Relaxed point defects in ScSi3 (Cmcm)

Each is one defect in a periodic cell, named by the atoms that it adds and removes. Nearby atoms may have rearranged, and its site needn't be the most stable one. Unless it was free, the lattice is the bulk crystal's, which may come from another functional.

One interstitial B atom (BSc18Si54), relaxed in r2SCAN with the lattice free:
73
Lattice="0 0 -11.0768 -5.6298 -9.6308 0 0 19.2616 0.0001" pbc="T T T"
Si -3.752 -5.985 -10.535
Si -1.87 -0.762 -10.167
Sc -3.752 1.524 -10.181
Si -5.601 3.598 -10.23
Si -1.903 3.598 -10.23
Si -5.602 5.967 -10.166
Si -1.902 5.967 -10.166
Si -0.004 8.869 -10.167
Sc -5.609 -8.11 -10.123
Si -3.752 -3.668 -10.135
Si -3.752 9 -10.061
Sc -1.895 11.151 -10.123
Si -5.603 -3.663 -8.319
Sc -3.752 -1.586 -8.319
Si -5.619 0.704 -8.319
Si -1.884 0.704 -8.319
Si -3.752 3.59 -8.319
Si -0.397 3.654 -8.319
Si -3.752 5.963 -8.319
Sc -5.628 8.048 -8.319
Sc -1.876 8.048 -8.319
B -3.752 10.171 -8.319
Si -3.752 12.235 -8.319
Si -1.477 13.285 -8.319
Si -1.901 15.599 -8.319
Si -3.752 9 -6.577
Sc -5.609 -8.11 -6.516
Si -3.752 -3.669 -6.503
Si -1.87 -0.762 -6.472
Sc -3.752 1.524 -6.458
Si -5.602 5.967 -6.473
Si -1.902 5.967 -6.473
Si -0.004 8.869 -6.472
Sc -1.895 11.151 -6.516
Si -5.601 3.598 -6.409
Si -1.903 3.598 -6.409
Si -3.752 -5.985 -6.104
Sc -3.752 -1.6 -4.627
Si -1.866 0.706 -4.629
Si -3.752 3.617 -4.587
Si -0.052 3.608 -4.608
Si -3.752 5.98 -4.642
Si -0.011 5.983 -4.608
Sc -5.609 8.051 -4.648
Sc -1.895 8.051 -4.648
Si -0.008 10.337 -4.629
Si -3.752 10.351 -4.64
Si -1.822 13.239 -4.608
Si -1.863 15.614 -4.608
Si -3.752 -6.037 -2.781
Si -3.752 -3.676 -2.781
Si -1.86 -0.771 -2.781
Sc -3.752 1.525 -2.781
Sc -0.005 1.53 -2.781
Si -5.596 3.595 -2.781
Si -1.907 3.595 -2.781
Si -1.846 5.967 -2.781
Si -3.752 8.879 -2.781
Si -0.013 8.86 -2.781
Sc -1.869 11.161 -2.781
Si -0.028 15.598 -2.781
Si -3.752 3.617 -0.975
Si -0.052 3.608 -0.954
Si -0.011 5.983 -0.954
Si -1.822 13.239 -0.954
Si -1.863 15.614 -0.954
Sc -3.752 -1.6 -0.935
Si -1.866 0.706 -0.933
Si -3.752 5.98 -0.92
Sc -5.609 8.051 -0.914
Sc -1.895 8.051 -0.914
Si -0.008 10.337 -0.933
Si -3.752 10.351 -0.922
